Relaxed point defects in GeGa2Te2 (P-3m1)

Each is one defect in a periodic cell, named by the atoms that it adds and removes. Nearby atoms may have rearranged, and its site needn't be the most stable one. Unless it was free, the lattice is the bulk crystal's, which may come from another functional.

Ga in place of one Ge atom (Ga65Ge31Te64, charge +1), relaxed in r2SCAN+rVV10:
160
Lattice="16.2484 0 0 8.1242 14.0715 0 0 0 20.1169" pbc="T T T"
Ge 4.069 2.331 0.376
Ge 8.123 2.342 0.385
Ge 12.178 2.331 0.372
Ga 16.246 2.339 0.357
Ge 6.094 5.863 0.399
Ge 10.157 5.863 0.397
Ge 14.227 5.87 0.371
Ge 18.272 5.872 0.374
Ge 8.124 9.384 0.397
Ge 12.186 9.381 0.386
Ge 16.247 9.379 0.382
Ge 20.309 9.38 0.384
Ge 10.17 12.902 0.374
Ge 14.217 12.895 0.383
Ge 18.276 12.896 0.382
Ge 22.323 12.899 0.375
Ga 4.052 2.341 2.817
Ga 8.121 2.341 2.82
Ga 16.238 2.343 2.794
Ga 12.186 2.351 2.811
Ga 14.209 5.849 2.81
Ga 6.095 5.855 2.833
Ga 10.153 5.856 2.831
Ga 18.281 5.851 2.813
Ga 8.122 9.366 2.831
Ga 12.177 9.368 2.819
Ga 16.247 9.371 2.815
Ga 20.313 9.368 2.818
Ga 10.144 12.894 2.814
Ga 14.215 12.884 2.817
Ga 18.273 12.888 2.816
Ga 22.343 12.892 2.814
Te 2.033 3.515 4.078
Te 6.089 3.504 4.076
Te 10.152 3.507 4.076
Te 14.205 3.519 4.083
Te 4.059 7.029 4.075
Te 8.125 7.025 4.09
Te 12.188 7.029 4.077
Te 16.245 7.025 4.06
Te 6.09 10.549 4.072
Te 14.214 10.539 4.069
Te 18.28 10.542 4.067
Te 10.153 10.551 4.073
Te 8.119 14.058 4.079
Te 12.187 14.061 4.063
Te 16.245 14.064 4.068
Te 20.304 14.069 4.055
Te 4.061 2.344 7.585
Te 8.125 2.344 7.594
Te 12.189 2.344 7.585
Te 16.249 2.343 7.584
Te 6.094 5.861 7.586
Te 10.156 5.862 7.586
Te 14.219 5.861 7.586
Te 18.279 5.861 7.585
Te 8.125 9.379 7.585
Te 12.187 9.379 7.589
Te 16.25 9.377 7.59
Te 20.312 9.378 7.59
Te 10.154 12.899 7.584
Te 14.216 12.899 7.594
Te 18.283 12.898 7.593
Te 22.343 12.899 7.585
Ga 0.001 0 8.848
Ga 4.058 0.001 8.848
Ga 12.191 0.001 8.849
Ga 2.03 3.517 8.847
Ga 6.091 3.518 8.846
Ga 10.16 3.519 8.847
Ga 14.219 3.518 8.847
Ga 4.062 7.032 8.847
Ga 8.126 7.035 8.846
Ga 12.188 7.033 8.848
Ga 16.249 7.032 8.849
Ga 6.096 10.554 8.846
Ga 10.155 10.554 8.846
Ga 14.218 10.551 8.849
Ga 18.281 10.551 8.849
Ga 8.126 -0.001 8.85
Ga 4.057 0.002 11.268
Ga 8.124 0 11.268
Ga 12.189 0.002 11.269
Ga 16.248 0.003 11.269
Ga 6.09 3.519 11.266
Ga 10.157 3.519 11.266
Ga 14.219 3.518 11.268
Ga 18.277 3.517 11.267
Ga 4.06 7.036 11.265
Ga 8.123 7.038 11.264
Ga 12.188 7.036 11.266
Ga 16.247 7.034 11.268
Ga 6.094 10.557 11.265
Ga 10.153 10.556 11.265
Ga 14.217 10.554 11.267
Ga 18.28 10.554 11.267
Te 2.029 1.175 12.534
Te 6.092 1.174 12.524
Te 10.155 1.175 12.526
Te 14.218 1.175 12.533
Te 4.06 4.691 12.527
Te 8.123 4.692 12.522
Te 12.188 4.692 12.528
Te 16.248 4.69 12.532
Te 6.092 8.21 12.523
Te 10.155 8.21 12.523
Te 14.218 8.21 12.528
Te 18.279 8.209 12.526
Te 8.124 11.729 12.528
Te 12.185 11.728 12.524
Te 16.248 11.727 12.526
Te 20.311 11.728 12.525
Te 4.069 0 16.025
Te 8.127 0.008 16.031
Te 12.186 0.003 16.03
Te 6.097 3.527 16.042
Te 10.161 3.53 16.039
Te 4.069 7.037 16.04
Te 8.128 7.045 16.035
Te 12.184 7.04 16.039
Te 16.25 7.048 16.031
Te 6.098 10.561 16.041
Te 10.152 10.564 16.04
Te 14.222 10.557 16.027
Te 18.278 10.555 16.03
Te 16.253 0.018 16.073
Te 14.235 3.516 16.074
Te 18.27 3.514 16.071
Ga 2.058 1.165 17.33
Ga 6.095 1.174 17.282
Ga 10.161 1.178 17.281
Ga 14.204 1.166 17.332
Ga 4.063 4.692 17.297
Ga 8.13 4.7 17.29
Ga 12.196 4.696 17.295
Ga 16.256 4.719 17.332
Ga 6.097 8.216 17.291
Ga 10.158 8.22 17.292
Ga 14.22 8.217 17.285
Ga 18.283 8.213 17.284
Ga 8.125 11.737 17.3
Ga 12.194 11.733 17.284
Ga 16.25 11.733 17.281
Ga 20.308 11.732 17.283
Ge 6.1 1.171 19.717
Ge 10.147 1.172 19.717
Ge 4.063 4.689 19.733
Ge 8.126 4.692 19.723
Ge 12.189 4.689 19.73
Ge 6.096 8.208 19.723
Ge 10.154 8.208 19.724
Ge 14.212 8.212 19.719
Ge 18.285 8.212 19.718
Ge 8.124 11.733 19.734
Ge 12.188 11.718 19.717
Ge 16.247 11.724 19.714
Ge 20.306 11.719 19.717
Ge 2.02 1.184 19.764
Ge 14.228 1.181 19.765
Ge 16.253 4.674 19.767

Ga in place of one Ge atom (Ga65Ge31Te64, charge -1), relaxed in r2SCAN+rVV10:
160
Lattice="16.2484 0 0 8.1242 14.0715 0 0 0 20.1169" pbc="T T T"
Ge 4.058 2.332 0.38
Ge 8.124 2.342 0.38
Ge 12.191 2.33 0.377
Ga 16.244 2.341 0.379
Ge 6.091 5.863 0.393
Ge 10.162 5.86 0.392
Ge 14.237 5.86 0.378
Ge 18.266 5.863 0.381
Ge 8.125 9.393 0.393
Ge 12.189 9.384 0.378
Ge 16.247 9.377 0.384
Ge 20.306 9.382 0.38
Ge 10.16 12.918 0.38
Ge 14.213 12.898 0.386
Ge 18.275 12.898 0.384
Ge 22.326 12.913 0.379
Ga 4.042 2.346 2.811
Ga 8.123 2.34 2.81
Ga 12.204 2.35 2.808
Ga 16.245 2.335 2.786
Ga 14.217 5.832 2.809
Ga 18.277 5.833 2.811
Ga 6.092 5.852 2.823
Ga 10.158 5.853 2.822
Ga 8.121 9.375 2.823
Ga 12.181 9.373 2.808
Ga 16.247 9.364 2.813
Ga 20.311 9.371 2.81
Ga 10.132 12.905 2.811
Ga 14.207 12.891 2.815
Ga 18.281 12.893 2.813
Ga 22.354 12.903 2.81
Te 2.041 3.516 4.106
Te 6.093 3.503 4.072
Te 10.153 3.503 4.07
Te 14.204 3.517 4.108
Te 8.125 7.028 4.078
Te 12.191 7.035 4.068
Te 16.247 7.026 4.07
Te 20.305 7.032 4.069
Te 14.216 10.543 4.069
Te 18.278 10.545 4.069
Te 22.333 10.549 4.071
Te 10.158 10.55 4.069
Te 8.118 14.051 4.11
Te 12.181 14.066 4.071
Te 16.244 14.064 4.069
Te 20.306 14.068 4.068
Te 4.066 2.342 7.588
Te 8.126 2.343 7.586
Te 12.186 2.342 7.589
Te 16.251 2.343 7.587
Te 6.095 5.861 7.586
Te 10.157 5.862 7.586
Te 14.22 5.864 7.589
Te 18.281 5.864 7.588
Te 8.126 9.379 7.586
Te 12.188 9.38 7.586
Te 16.25 9.378 7.586
Te 20.312 9.379 7.587
Te 10.159 12.896 7.588
Te 14.218 12.897 7.586
Te 18.282 12.897 7.587
Te 22.341 12.896 7.588
Ga 0.002 -0.001 8.848
Ga 8.125 -0.001 8.849
Ga 2.034 3.518 8.848
Ga 6.095 3.518 8.85
Ga 10.157 3.518 8.849
Ga 14.219 3.517 8.848
Ga 8.126 7.035 8.85
Ga 12.188 7.035 8.85
Ga 6.095 10.553 8.85
Ga 10.156 10.553 8.85
Ga 14.219 10.553 8.849
Ga 18.281 10.553 8.849
Ga 4.064 -0.001 8.853
Ga 12.188 -0.001 8.854
Ga 4.064 7.035 8.85
Ga 16.251 7.035 8.853
Ga 4.059 0.001 11.268
Ga 8.122 0.002 11.264
Ga 12.184 0.001 11.269
Ga 16.246 0.001 11.264
Ga 6.091 3.52 11.265
Ga 10.154 3.52 11.265
Ga 14.215 3.519 11.264
Ga 18.277 3.519 11.264
Ga 8.122 7.037 11.266
Ga 12.184 7.036 11.265
Ga 16.246 7.036 11.268
Ga 20.309 7.036 11.265
Ga 10.152 10.554 11.265
Ga 14.214 10.554 11.264
Ga 18.278 10.554 11.264
Ga 22.34 10.555 11.265
Te 2.027 1.176 12.528
Te 6.092 1.175 12.528
Te 10.151 1.176 12.529
Te 14.216 1.176 12.529
Te 4.061 4.693 12.53
Te 8.123 4.693 12.53
Te 12.184 4.693 12.53
Te 16.246 4.691 12.53
Te 6.091 8.211 12.529
Te 10.153 8.21 12.53
Te 14.214 8.211 12.529
Te 18.278 8.212 12.529
Te 8.122 11.728 12.529
Te 12.184 11.726 12.53
Te 16.246 11.729 12.527
Te 20.308 11.726 12.53
Te 8.127 0.007 16.026
Te 16.25 0.017 16.039
Te 6.096 3.529 16.027
Te 10.161 3.53 16.024
Te 14.229 3.521 16.033
Te 18.275 3.522 16.034
Te 4.067 7.04 16.028
Te 8.127 7.044 16.032
Te 12.184 7.04 16.028
Te 16.25 7.056 16.011
Te 6.098 10.557 16.025
Te 10.152 10.557 16.024
Te 14.216 10.56 16.026
Te 18.281 10.557 16.023
Te 12.201 14.067 16.007
Te 20.299 14.067 16.007
Ga 2.057 1.17 17.309
Ga 6.092 1.178 17.282
Ga 10.163 1.18 17.281
Ga 14.196 1.169 17.307
Ga 4.055 4.691 17.288
Ga 8.129 4.695 17.286
Ga 12.202 4.693 17.287
Ga 16.253 4.721 17.311
Ga 6.092 8.218 17.288
Ga 10.161 8.22 17.289
Ga 14.223 8.215 17.284
Ga 18.279 8.214 17.283
Ga 8.126 11.746 17.287
Ga 12.186 11.736 17.285
Ga 16.25 11.732 17.281
Ga 20.311 11.735 17.281
Ge 2.013 1.192 19.727
Ge 6.094 1.176 19.712
Ge 10.155 1.176 19.711
Ge 14.236 1.185 19.724
Ge 4.061 4.688 19.716
Ge 8.127 4.694 19.715
Ge 12.197 4.687 19.715
Ge 16.256 4.664 19.728
Ge 6.098 8.211 19.717
Ge 10.155 8.209 19.717
Ge 14.215 8.202 19.714
Ge 18.284 8.204 19.712
Ge 8.122 11.741 19.715
Ge 12.178 11.727 19.714
Ge 16.246 11.725 19.711
Ge 20.311 11.725 19.711
